Relaxed structures from a DFT study of Mo at the (10-13)[1-210] symmetric tilt grain boundary in hcp Ru

They can include metastable forms and reference structures, such as a clean host or a free molecule. Learned potentials proposed many of the starting structures, and made any amorphous part.

A periodic cell (MoRu131), relaxed in r2SCAN with the first 18 atoms held:
132
Lattice="8.1123 0 0 4.0562 8.2173 0 0 0 26.9493" pbc="T T T"
Ru 2.028 3.546 0
Ru 4.732 3.546 0
Ru 7.436 3.546 0
Ru 4.732 7.315 0
Ru 7.436 7.315 0
Ru 10.14 7.315 0
Ru 2.028 1.068 1.256
Ru 4.732 1.068 1.256
Ru 7.436 1.068 1.256
Ru 3.38 5.482 1.331
Ru 6.084 5.482 1.331
Ru 8.788 5.482 1.331
Ru 3.38 5.482 25.618
Ru 6.084 5.482 25.618
Ru 8.788 5.482 25.618
Ru 2.028 1.068 25.694
Ru 4.732 1.068 25.694
Ru 7.436 1.068 25.694
Ru 3.377 3.08 2.321
Ru 6.082 3.08 2.321
Ru 8.786 3.079 2.321
Ru 4.732 7.538 2.617
Ru 7.437 7.537 2.618
Ru 10.14 7.537 2.618
Ru 4.731 5.098 3.572
Ru 7.436 5.096 3.574
Ru 10.139 5.096 3.574
Ru 2.029 1.339 3.839
Ru 4.732 1.34 3.838
Ru 7.436 1.339 3.839
Ru 6.083 7.102 4.818
Ru 8.787 7.099 4.821
Ru 11.491 7.102 4.818
Ru 3.382 3.337 4.995
Ru 6.083 3.337 4.995
Ru 8.789 3.336 4.999
Ru 0.675 0.893 6.032
Ru 3.379 0.892 6.031
Ru 6.083 0.892 6.031
Ru 4.733 5.329 6.222
Ru 7.437 5.327 6.226
Ru 10.141 5.327 6.226
Ru 2.026 2.889 7.237
Ru 4.732 2.892 7.242
Ru 7.438 2.889 7.236
Ru 6.086 7.325 7.44
Ru 8.789 7.324 7.438
Ru 11.493 7.325 7.44
Ru 3.382 4.888 8.467
Ru 6.082 4.888 8.467
Ru 8.788 4.879 8.481
Ru 0.678 1.118 8.657
Ru 3.382 1.117 8.652
Ru 6.086 1.117 8.652
Ru 4.732 6.877 9.636
Ru 7.432 6.877 9.626
Ru 10.143 6.877 9.626
Ru 2.033 3.119 9.893
Ru 4.733 3.124 9.893
Ru 7.434 3.119 9.893
Ru 2.025 0.669 10.854
Ru 4.733 0.686 10.852
Ru 7.441 0.669 10.854
Ru 8.79 5.144 11.142
Ru 3.379 5.132 11.155
Ru 6.089 5.132 11.155
Ru 3.385 2.737 12.146
Ru 6.077 2.737 12.146
Mo 8.787 2.745 12.152
Ru 4.734 7.144 12.226
Ru 7.446 7.147 12.217
Ru 10.134 7.148 12.217
Ru 2.031 0.89 13.484
Ru 4.733 0.896 13.473
Ru 7.436 0.889 13.483
Ru 4.729 4.674 13.481
Ru 7.418 4.683 13.48
Ru 10.153 4.683 13.48
Ru 4.732 7.154 14.741
Ru 7.436 7.151 14.736
Ru 10.141 7.151 14.736
Ru 3.377 2.731 14.806
Ru 6.088 2.73 14.806
Ru 8.788 2.736 14.821
Ru 3.381 5.132 15.809
Ru 6.086 5.132 15.81
Ru 8.79 5.142 15.791
Ru 2.028 0.683 16.102
Ru 4.732 0.678 16.098
Ru 7.437 0.683 16.102
Ru 2.033 3.124 17.058
Ru 4.732 3.119 17.051
Ru 7.432 3.124 17.058
Ru 4.732 6.879 17.321
Ru 7.437 6.875 17.319
Ru 10.139 6.875 17.319
Ru 0.676 1.119 18.301
Ru 3.381 1.116 18.298
Ru 6.084 1.116 18.299
Ru 3.38 4.881 18.481
Ru 6.083 4.881 18.481
Ru 8.787 4.882 18.479
Ru 6.085 7.325 19.511
Ru 8.789 7.325 19.508
Ru 11.493 7.325 19.511
Ru 2.028 2.889 19.709
Ru 4.732 2.889 19.707
Ru 7.436 2.889 19.709
Ru 4.732 5.328 20.725
Ru 7.435 5.328 20.725
Ru 10.14 5.328 20.725
Ru 0.675 0.891 20.921
Ru 3.38 0.891 20.921
Ru 6.083 0.891 20.921
Ru 3.38 3.337 21.951
Ru 6.085 3.337 21.952
Ru 8.789 3.337 21.952
Ru 6.084 7.101 22.133
Ru 8.788 7.101 22.132
Ru 11.492 7.101 22.133
Ru 2.028 1.341 23.112
Ru 4.732 1.341 23.112
Ru 7.436 1.341 23.112
Ru 4.732 5.097 23.377
Ru 7.436 5.097 23.377
Ru 10.14 5.097 23.377
Ru 4.732 7.537 24.332
Ru 7.436 7.538 24.332
Ru 10.14 7.537 24.332
Ru 3.378 3.08 24.628
Ru 6.083 3.08 24.628
Ru 8.786 3.08 24.628

A periodic cell (MoRu131), relaxed in r2SCAN with the first 18 atoms held:
132
Lattice="8.1123 0 0 4.0562 8.2173 0 0 0 26.9493" pbc="T T T"
Ru 2.028 3.546 0
Ru 4.732 3.546 0
Ru 7.436 3.546 0
Ru 4.732 7.315 0
Ru 7.436 7.315 0
Ru 10.14 7.315 0
Ru 2.028 1.068 1.256
Ru 4.732 1.068 1.256
Ru 7.436 1.068 1.256
Ru 3.38 5.482 1.331
Ru 6.084 5.482 1.331
Ru 8.788 5.482 1.331
Ru 3.38 5.482 25.618
Ru 6.084 5.482 25.618
Ru 8.788 5.482 25.618
Ru 2.028 1.068 25.694
Ru 4.732 1.068 25.694
Ru 7.436 1.068 25.694
Ru 3.378 3.079 2.321
Ru 6.082 3.079 2.322
Ru 8.786 3.079 2.322
Ru 4.732 7.537 2.617
Ru 7.436 7.537 2.618
Ru 10.14 7.537 2.617
Ru 4.731 5.097 3.574
Ru 7.435 5.097 3.573
Ru 10.139 5.097 3.574
Ru 2.029 1.34 3.84
Ru 4.732 1.34 3.84
Ru 7.437 1.341 3.839
Ru 6.083 7.101 4.818
Ru 8.787 7.101 4.818
Ru 11.491 7.102 4.816
Ru 3.38 3.336 4.997
Ru 6.085 3.336 4.998
Ru 8.789 3.336 4.998
Ru 0.675 0.893 6.031
Ru 3.379 0.891 6.033
Ru 6.083 0.893 6.031
Ru 4.731 5.328 6.223
Ru 7.437 5.328 6.225
Ru 10.142 5.328 6.223
Ru 2.027 2.89 7.244
Ru 4.732 2.89 7.244
Ru 7.436 2.891 7.245
Ru 6.085 7.326 7.44
Ru 8.789 7.326 7.44
Ru 11.493 7.326 7.437
Ru 3.38 4.885 8.47
Ru 6.085 4.88 8.468
Ru 8.787 4.88 8.467
Ru 0.677 1.115 8.653
Ru 3.381 1.113 8.652
Ru 6.086 1.115 8.653
Ru 4.731 6.881 9.629
Ru 7.436 6.877 9.638
Ru 10.141 6.881 9.629
Ru 2.029 3.123 9.895
Ru 4.733 3.123 9.895
Ru 7.437 3.12 9.903
Ru 2.026 0.683 10.847
Ru 4.736 0.682 10.847
Ru 7.437 0.678 10.86
Ru 6.08 5.135 11.141
Ru 8.796 5.135 11.141
Ru 3.382 5.135 11.152
Ru 3.379 2.735 12.142
Ru 6.089 2.725 12.138
Ru 8.782 2.725 12.138
Ru 4.741 7.144 12.22
Ru 10.135 7.144 12.219
Ru 7.438 7.162 12.216
Ru 2.036 0.897 13.475
Ru 4.726 0.896 13.475
Ru 7.437 0.904 13.475
Ru 4.715 4.67 13.476
Mo 7.434 4.719 13.475
Ru 10.152 4.671 13.475
Ru 4.739 7.145 14.731
Ru 10.134 7.145 14.731
Ru 7.436 7.163 14.733
Ru 3.38 2.733 14.809
Ru 6.09 2.724 14.813
Ru 8.783 2.724 14.813
Ru 3.381 5.134 15.798
Ru 6.08 5.135 15.809
Ru 8.795 5.134 15.808
Ru 2.026 0.682 16.104
Ru 4.736 0.682 16.104
Ru 7.436 0.678 16.091
Ru 7.437 3.12 17.047
Ru 2.029 3.123 17.055
Ru 4.732 3.123 17.055
Ru 4.731 6.88 17.321
Ru 7.436 6.875 17.312
Ru 10.141 6.88 17.32
Ru 0.675 1.116 18.297
Ru 3.38 1.113 18.298
Ru 6.085 1.116 18.297
Ru 3.379 4.884 18.481
Ru 6.085 4.88 18.483
Ru 8.787 4.88 18.483
Ru 6.085 7.327 19.509
Ru 8.789 7.327 19.509
Ru 11.493 7.327 19.513
Ru 2.028 2.889 19.706
Ru 4.732 2.889 19.706
Ru 7.436 2.89 19.705
Ru 4.731 5.329 20.726
Ru 7.436 5.329 20.724
Ru 10.141 5.328 20.727
Ru 0.675 0.893 20.92
Ru 3.379 0.89 20.917
Ru 6.083 0.893 20.92
Ru 3.38 3.337 21.952
Ru 6.085 3.337 21.951
Ru 8.789 3.337 21.951
Ru 6.083 7.1 22.132
Ru 8.787 7.1 22.132
Ru 11.492 7.102 22.134
Ru 2.029 1.342 23.11
Ru 4.731 1.341 23.11
Ru 7.436 1.342 23.111
Ru 4.732 5.097 23.376
Ru 7.436 5.097 23.377
Ru 10.139 5.097 23.377
Ru 4.732 7.537 24.332
Ru 7.436 7.538 24.332
Ru 10.14 7.537 24.332
Ru 3.378 3.08 24.629
Ru 6.082 3.08 24.628
Ru 8.787 3.08 24.628

A periodic cell (MoRu131), relaxed in r2SCAN with the first 18 atoms held:
132
Lattice="8.1123 0 0 4.0562 8.2173 0 0 0 26.9493" pbc="T T T"
Ru 2.028 3.546 0
Ru 4.732 3.546 0
Ru 7.436 3.546 0
Ru 4.732 7.315 0
Ru 7.436 7.315 0
Ru 10.14 7.315 0
Ru 2.028 1.068 1.256
Ru 4.732 1.068 1.256
Ru 7.436 1.068 1.256
Ru 3.38 5.482 1.331
Ru 6.084 5.482 1.331
Ru 8.788 5.482 1.331
Ru 3.38 5.482 25.618
Ru 6.084 5.482 25.618
Ru 8.788 5.482 25.618
Ru 2.028 1.068 25.694
Ru 4.732 1.068 25.694
Ru 7.436 1.068 25.694
Ru 3.378 3.08 2.322
Ru 6.082 3.08 2.322
Ru 8.786 3.08 2.321
Ru 4.732 7.537 2.617
Ru 7.436 7.537 2.618
Ru 10.14 7.537 2.618
Ru 4.731 5.097 3.574
Ru 7.435 5.096 3.572
Ru 10.14 5.096 3.572
Ru 2.028 1.34 3.839
Ru 4.733 1.338 3.842
Ru 7.437 1.34 3.839
Ru 6.083 7.102 4.818
Ru 8.787 7.103 4.821
Ru 11.491 7.102 4.818
Ru 3.382 3.337 4.998
Ru 6.084 3.337 4.998
Ru 8.789 3.34 4.997
Ru 0.675 0.897 6.029
Ru 3.38 0.892 6.03
Ru 6.083 0.892 6.03
Ru 4.733 5.328 6.227
Ru 7.431 5.33 6.22
Ru 10.147 5.33 6.221
Ru 2.028 2.893 7.244
Ru 4.732 2.889 7.247
Ru 7.436 2.893 7.244
Ru 6.085 7.325 7.433
Ru 11.495 7.324 7.433
Ru 8.79 7.325 7.45
Ru 3.378 4.883 8.478
Ru 6.087 4.883 8.478
Ru 8.788 4.883 8.467
Ru 3.384 1.119 8.648
Ru 6.085 1.118 8.648
Ru 0.678 1.119 8.652
Ru 4.732 6.881 9.63
Ru 7.432 6.884 9.63
Ru 10.145 6.883 9.631
Ru 2.037 3.118 9.897
Ru 4.733 3.122 9.903
Ru 7.429 3.117 9.897
Ru 2.028 0.683 10.857
Ru 4.733 0.678 10.855
Ru 7.439 0.683 10.857
Ru 3.387 5.134 11.151
Ru 6.083 5.134 11.151
Mo 8.791 5.125 11.169
Ru 3.375 2.738 12.148
Ru 6.088 2.738 12.148
Ru 8.788 2.72 12.144
Ru 4.735 7.149 12.216
Ru 7.443 7.162 12.225
Ru 10.14 7.163 12.226
Ru 2.035 0.9 13.49
Ru 4.734 0.898 13.475
Ru 7.431 0.899 13.489
Ru 4.729 4.674 13.481
Ru 7.432 4.671 13.496
Ru 10.139 4.671 13.495
Ru 4.732 7.146 14.73
Ru 7.436 7.146 14.734
Ru 10.14 7.146 14.734
Ru 3.385 2.731 14.816
Ru 6.08 2.731 14.816
Ru 8.788 2.733 14.799
Ru 3.383 5.138 15.811
Ru 6.084 5.138 15.811
Ru 8.79 5.133 15.807
Ru 2.028 0.676 16.099
Ru 4.732 0.679 16.099
Ru 7.437 0.675 16.099
Ru 2.029 3.118 17.055
Ru 4.733 3.117 17.056
Ru 7.437 3.118 17.055
Ru 4.732 6.872 17.317
Ru 7.436 6.876 17.322
Ru 10.14 6.876 17.322
Ru 0.676 1.114 18.297
Ru 3.38 1.114 18.299
Ru 6.085 1.114 18.299
Ru 3.379 4.878 18.481
Ru 6.084 4.878 18.481
Ru 8.788 4.878 18.479
Ru 6.085 7.324 19.511
Ru 8.789 7.324 19.513
Ru 11.493 7.324 19.511
Ru 2.028 2.888 19.707
Ru 4.732 2.887 19.708
Ru 7.436 2.888 19.707
Ru 4.732 5.326 20.725
Ru 7.436 5.327 20.726
Ru 10.14 5.327 20.726
Ru 0.675 0.89 20.921
Ru 3.379 0.89 20.921
Ru 6.084 0.89 20.921
Ru 3.381 3.336 21.952
Ru 6.085 3.336 21.952
Ru 8.789 3.336 21.951
Ru 6.084 7.1 22.133
Ru 8.788 7.1 22.133
Ru 11.492 7.1 22.134
Ru 2.028 1.34 23.112
Ru 4.732 1.34 23.112
Ru 7.436 1.34 23.112
Ru 4.731 5.096 23.377
Ru 7.436 5.096 23.377
Ru 10.14 5.096 23.377
Ru 4.732 7.537 24.332
Ru 7.436 7.537 24.333
Ru 10.14 7.537 24.332
Ru 3.378 3.079 24.628
Ru 6.082 3.079 24.628
Ru 8.787 3.079 24.628

A periodic cell (MoRu131), relaxed in r2SCAN with the first 18 atoms held:
132
Lattice="8.1123 0 0 4.0562 8.2173 0 0 0 26.9493" pbc="T T T"
Ru 2.028 3.546 0
Ru 4.732 3.546 0
Ru 7.436 3.546 0
Ru 4.732 7.315 0
Ru 7.436 7.315 0
Ru 10.14 7.315 0
Ru 2.028 1.068 1.256
Ru 4.732 1.068 1.256
Ru 7.436 1.068 1.256
Ru 3.38 5.482 1.331
Ru 6.084 5.482 1.331
Ru 8.788 5.482 1.331
Ru 3.38 5.482 25.618
Ru 6.084 5.482 25.618
Ru 8.788 5.482 25.618
Ru 2.028 1.068 25.694
Ru 4.732 1.068 25.694
Ru 7.436 1.068 25.694
Ru 3.378 3.079 2.32
Ru 6.082 3.079 2.321
Ru 8.786 3.079 2.32
Ru 4.732 7.537 2.618
Ru 7.436 7.537 2.618
Ru 10.14 7.536 2.619
Ru 4.731 5.097 3.574
Ru 7.436 5.097 3.574
Ru 10.14 5.097 3.578
Ru 2.028 1.343 3.838
Ru 4.733 1.34 3.839
Ru 7.436 1.34 3.839
Ru 6.083 7.106 4.817
Ru 8.788 7.1 4.817
Ru 11.491 7.1 4.817
Ru 3.387 3.338 4.995
Ru 6.085 3.337 4.998
Ru 8.783 3.338 4.994
Ru 0.676 0.895 6.029
Ru 3.378 0.894 6.029
Ru 6.083 0.891 6.032
Ru 4.734 5.326 6.219
Ru 7.436 5.326 6.219
Ru 10.141 5.327 6.24
Ru 2.028 2.887 7.237
Ru 7.438 2.891 7.25
Ru 4.73 2.891 7.25
Ru 6.085 7.328 7.44
Ru 8.791 7.327 7.436
Ru 11.492 7.327 7.436
Ru 3.386 4.887 8.473
Ru 6.084 4.885 8.475
Ru 8.783 4.887 8.473
Ru 0.669 1.109 8.653
Ru 3.391 1.11 8.652
Ru 6.086 1.117 8.658
Ru 4.733 6.877 9.637
Ru 7.435 6.878 9.637
Ru 10.14 6.875 9.634
Mo 2.029 3.125 9.902
Ru 4.739 3.118 9.9
Ru 7.432 3.118 9.9
Ru 2.03 0.673 10.859
Ru 4.731 0.684 10.86
Ru 7.44 0.684 10.86
Ru 6.086 5.139 11.159
Ru 3.38 5.151 11.165
Ru 8.793 5.151 11.165
Ru 3.383 2.74 12.155
Ru 6.084 2.738 12.152
Ru 8.784 2.74 12.155
Ru 7.442 7.15 12.232
Ru 4.732 7.15 12.232
Ru 10.143 7.152 12.22
Ru 2.03 0.908 13.465
Ru 4.737 0.896 13.487
Ru 7.434 0.897 13.488
Ru 4.732 4.673 13.484
Ru 7.431 4.674 13.483
Ru 10.138 4.671 13.479
Ru 4.732 7.147 14.737
Ru 7.437 7.147 14.736
Ru 10.14 7.153 14.736
Ru 3.38 2.733 14.82
Ru 6.085 2.733 14.815
Ru 8.789 2.733 14.82
Ru 3.383 5.137 15.802
Ru 6.086 5.137 15.806
Ru 8.789 5.137 15.802
Ru 2.028 0.678 16.098
Ru 4.731 0.679 16.1
Ru 7.438 0.679 16.1
Ru 2.029 3.119 17.053
Ru 4.733 3.12 17.057
Ru 7.436 3.12 17.057
Ru 4.732 6.876 17.32
Ru 7.436 6.876 17.32
Ru 10.14 6.875 17.318
Ru 0.677 1.115 18.299
Ru 3.38 1.115 18.299
Ru 6.085 1.115 18.299
Ru 3.379 4.88 18.48
Ru 6.084 4.88 18.482
Ru 8.788 4.88 18.48
Ru 6.085 7.325 19.511
Ru 8.789 7.325 19.511
Ru 11.493 7.325 19.511
Ru 2.028 2.889 19.707
Ru 4.732 2.888 19.707
Ru 7.437 2.888 19.707
Ru 4.732 5.328 20.725
Ru 7.436 5.328 20.725
Ru 10.14 5.327 20.724
Ru 0.675 0.891 20.921
Ru 3.379 0.891 20.921
Ru 6.084 0.891 20.921
Ru 3.381 3.336 21.952
Ru 6.085 3.336 21.951
Ru 8.789 3.337 21.951
Ru 6.084 7.101 22.133
Ru 8.788 7.101 22.134
Ru 11.492 7.101 22.133
Ru 2.028 1.341 23.112
Ru 4.732 1.341 23.111
Ru 7.436 1.341 23.111
Ru 4.731 5.097 23.377
Ru 7.436 5.097 23.377
Ru 10.14 5.097 23.377
Ru 4.732 7.537 24.332
Ru 7.436 7.537 24.332
Ru 10.14 7.537 24.332
Ru 3.378 3.079 24.628
Ru 6.082 3.08 24.628
Ru 8.787 3.079 24.628

A periodic cell (MoRu131), relaxed in r2SCAN with the first 18 atoms held:
132
Lattice="8.1123 0 0 4.0562 8.2173 0 0 0 26.9493" pbc="T T T"
Ru 2.028 3.546 0
Ru 4.732 3.546 0
Ru 7.436 3.546 0
Ru 4.732 7.315 0
Ru 7.436 7.315 0
Ru 10.14 7.315 0
Ru 2.028 1.068 1.256
Ru 4.732 1.068 1.256
Ru 7.436 1.068 1.256
Ru 3.38 5.482 1.331
Ru 6.084 5.482 1.331
Ru 8.788 5.482 1.331
Ru 3.38 5.482 25.618
Ru 6.084 5.482 25.618
Ru 8.788 5.482 25.618
Ru 2.028 1.068 25.694
Ru 4.732 1.068 25.694
Ru 7.436 1.068 25.694
Ru 3.378 3.079 2.323
Ru 6.082 3.079 2.322
Ru 8.786 3.079 2.322
Ru 4.732 7.537 2.617
Ru 7.436 7.537 2.618
Ru 10.14 7.537 2.617
Ru 4.731 5.097 3.575
Ru 7.435 5.097 3.574
Ru 10.14 5.097 3.574
Ru 2.028 1.34 3.84
Ru 4.733 1.339 3.84
Ru 7.436 1.34 3.839
Ru 6.082 7.101 4.817
Ru 8.787 7.101 4.817
Ru 11.491 7.101 4.818
Ru 3.381 3.334 5.003
Ru 6.085 3.336 4.999
Ru 8.788 3.336 4.998
Ru 0.675 0.891 6.033
Ru 3.379 0.893 6.037
Ru 6.083 0.891 6.032
Ru 4.732 5.329 6.226
Ru 7.437 5.33 6.225
Ru 10.141 5.329 6.226
Ru 2.028 2.891 7.241
Ru 4.732 2.891 7.241
Ru 7.436 2.894 7.242
Ru 6.082 7.327 7.438
Ru 8.793 7.327 7.438
Ru 11.494 7.324 7.445
Ru 3.38 4.88 8.475
Ru 6.085 4.883 8.471
Ru 8.787 4.883 8.471
Ru 0.68 1.113 8.646
Ru 6.083 1.114 8.646
Ru 3.382 1.119 8.667
Ru 4.734 6.88 9.638
Ru 7.436 6.88 9.649
Ru 10.138 6.88 9.638
Ru 2.033 3.123 9.888
Ru 4.729 3.123 9.888
Ru 7.437 3.124 9.896
Ru 7.437 0.687 10.848
Ru 2.024 0.685 10.857
Ru 4.738 0.684 10.857
Ru 6.074 5.124 11.143
Ru 8.802 5.125 11.142
Ru 3.382 5.136 11.155
Ru 3.379 2.729 12.144
Ru 6.085 2.732 12.143
Ru 8.786 2.733 12.143
Ru 4.725 7.147 12.217
Ru 10.152 7.146 12.217
Mo 7.44 7.115 12.252
Ru 2.018 0.928 13.485
Ru 4.743 0.928 13.485
Ru 7.437 0.898 13.471
Ru 4.733 4.678 13.475
Ru 7.434 4.66 13.488
Ru 10.134 4.678 13.474
Ru 4.742 7.146 14.727
Ru 7.437 7.133 14.738
Ru 10.131 7.147 14.727
Ru 3.38 2.741 14.812
Ru 6.083 2.732 14.817
Ru 8.789 2.732 14.817
Ru 3.381 5.14 15.799
Ru 6.085 5.131 15.8
Ru 8.79 5.131 15.8
Ru 2.027 0.681 16.096
Ru 4.734 0.681 16.096
Ru 7.437 0.675 16.094
Ru 2.03 3.12 17.057
Ru 4.731 3.12 17.057
Ru 7.437 3.117 17.052
Ru 4.733 6.878 17.317
Ru 7.436 6.881 17.327
Ru 10.139 6.878 17.317
Ru 0.677 1.117 18.297
Ru 3.38 1.117 18.297
Ru 6.084 1.117 18.297
Ru 3.379 4.881 18.476
Ru 6.083 4.88 18.479
Ru 8.788 4.88 18.479
Ru 6.084 7.324 19.509
Ru 8.79 7.324 19.509
Ru 11.493 7.325 19.508
Ru 2.028 2.889 19.705
Ru 4.733 2.89 19.706
Ru 7.436 2.89 19.707
Ru 4.731 5.328 20.724
Ru 7.436 5.327 20.724
Ru 10.14 5.328 20.724
Ru 0.675 0.891 20.919
Ru 3.379 0.891 20.92
Ru 6.083 0.891 20.919
Ru 3.381 3.336 21.95
Ru 6.084 3.337 21.952
Ru 8.789 3.337 21.952
Ru 6.083 7.101 22.131
Ru 8.788 7.101 22.132
Ru 11.492 7.101 22.132
Ru 2.028 1.341 23.11
Ru 4.732 1.341 23.111
Ru 7.436 1.341 23.111
Ru 4.731 5.097 23.376
Ru 7.436 5.097 23.376
Ru 10.14 5.097 23.376
Ru 4.732 7.537 24.332
Ru 7.436 7.537 24.331
Ru 10.14 7.537 24.332
Ru 3.378 3.08 24.629
Ru 6.082 3.08 24.628
Ru 8.786 3.08 24.628

A periodic cell (MoRu131), relaxed in r2SCAN with the first 18 atoms held:
132
Lattice="8.1123 0 0 4.0562 8.2173 0 0 0 26.9493" pbc="T T T"
Ru 2.028 3.546 0
Ru 4.732 3.546 0
Ru 7.436 3.546 0
Ru 4.732 7.315 0
Ru 7.436 7.315 0
Ru 10.14 7.315 0
Ru 2.028 1.068 1.256
Ru 4.732 1.068 1.256
Ru 7.436 1.068 1.256
Ru 3.38 5.482 1.331
Ru 6.084 5.482 1.331
Ru 8.788 5.482 1.331
Ru 3.38 5.482 25.618
Ru 6.084 5.482 25.618
Ru 8.788 5.482 25.618
Ru 2.028 1.068 25.694
Ru 4.732 1.068 25.694
Ru 7.436 1.068 25.694
Ru 3.378 3.078 2.322
Ru 6.082 3.079 2.321
Ru 8.786 3.078 2.322
Ru 4.732 7.537 2.618
Ru 7.436 7.537 2.618
Ru 10.14 7.536 2.617
Ru 4.731 5.097 3.574
Ru 7.436 5.097 3.574
Ru 10.14 5.095 3.577
Ru 2.028 1.34 3.84
Ru 4.734 1.34 3.837
Ru 7.436 1.34 3.837
Ru 6.083 7.101 4.818
Ru 8.787 7.1 4.817
Ru 11.491 7.1 4.817
Ru 3.38 3.335 5.001
Ru 6.085 3.337 4.994
Ru 8.79 3.335 5
Ru 0.677 0.891 6.027
Ru 3.377 0.891 6.027
Ru 6.083 0.895 6.028
Ru 4.732 5.327 6.226
Ru 7.438 5.327 6.226
Ru 10.141 5.325 6.223
Ru 4.734 2.896 7.239
Ru 7.434 2.896 7.239
Ru 2.028 2.888 7.256
Ru 6.086 7.327 7.444
Ru 8.79 7.327 7.44
Ru 11.493 7.327 7.44
Ru 3.383 4.877 8.464
Ru 6.084 4.88 8.476
Ru 8.786 4.878 8.464
Ru 0.675 1.114 8.653
Ru 3.385 1.114 8.653
Ru 6.086 1.117 8.652
Ru 4.734 6.864 9.631
Ru 7.435 6.864 9.63
Ru 10.14 6.878 9.631
Ru 2.029 3.129 9.897
Ru 4.729 3.119 9.899
Ru 7.442 3.119 9.899
Mo 2.029 0.664 10.874
Ru 4.742 0.688 10.859
Ru 7.429 0.688 10.859
Ru 3.382 5.135 11.152
Ru 6.087 5.146 11.158
Ru 8.791 5.135 11.151
Ru 3.387 2.738 12.149
Ru 6.084 2.739 12.145
Ru 8.78 2.738 12.149
Ru 4.713 7.138 12.229
Ru 7.46 7.138 12.229
Ru 10.142 7.146 12.216
Ru 2.029 0.915 13.5
Ru 4.729 0.899 13.475
Ru 7.441 0.899 13.475
Ru 4.73 4.674 13.494
Ru 7.433 4.674 13.495
Ru 10.138 4.682 13.48
Ru 10.141 7.149 14.733
Ru 4.741 7.151 14.738
Ru 7.429 7.152 14.738
Ru 3.383 2.738 14.814
Ru 6.085 2.736 14.811
Ru 8.786 2.738 14.814
Ru 3.38 5.139 15.805
Ru 6.086 5.136 15.803
Ru 8.792 5.139 15.804
Ru 2.029 0.682 16.105
Ru 4.734 0.68 16.098
Ru 7.436 0.68 16.098
Ru 2.029 3.123 17.056
Ru 4.733 3.122 17.055
Ru 7.436 3.122 17.055
Ru 4.731 6.876 17.322
Ru 7.437 6.877 17.322
Ru 10.14 6.878 17.319
Ru 0.675 1.116 18.299
Ru 3.381 1.116 18.299
Ru 6.085 1.117 18.299
Ru 3.38 4.881 18.48
Ru 6.084 4.881 18.48
Ru 8.788 4.881 18.48
Ru 6.085 7.326 19.511
Ru 8.79 7.326 19.511
Ru 11.493 7.326 19.511
Ru 2.028 2.89 19.706
Ru 4.732 2.89 19.707
Ru 7.436 2.89 19.707
Ru 4.732 5.329 20.726
Ru 7.436 5.329 20.726
Ru 10.14 5.329 20.725
Ru 0.675 0.892 20.921
Ru 3.38 0.892 20.921
Ru 6.083 0.892 20.921
Ru 3.381 3.337 21.952
Ru 6.085 3.338 21.952
Ru 8.789 3.337 21.952
Ru 6.084 7.102 22.133
Ru 8.788 7.102 22.133
Ru 11.492 7.102 22.133
Ru 2.028 1.341 23.111
Ru 4.732 1.341 23.112
Ru 7.436 1.341 23.112
Ru 4.732 5.097 23.376
Ru 7.436 5.097 23.377
Ru 10.14 5.097 23.377
Ru 4.732 7.537 24.332
Ru 7.436 7.538 24.332
Ru 10.14 7.538 24.332
Ru 3.378 3.08 24.629
Ru 6.083 3.08 24.629
Ru 8.787 3.08 24.629
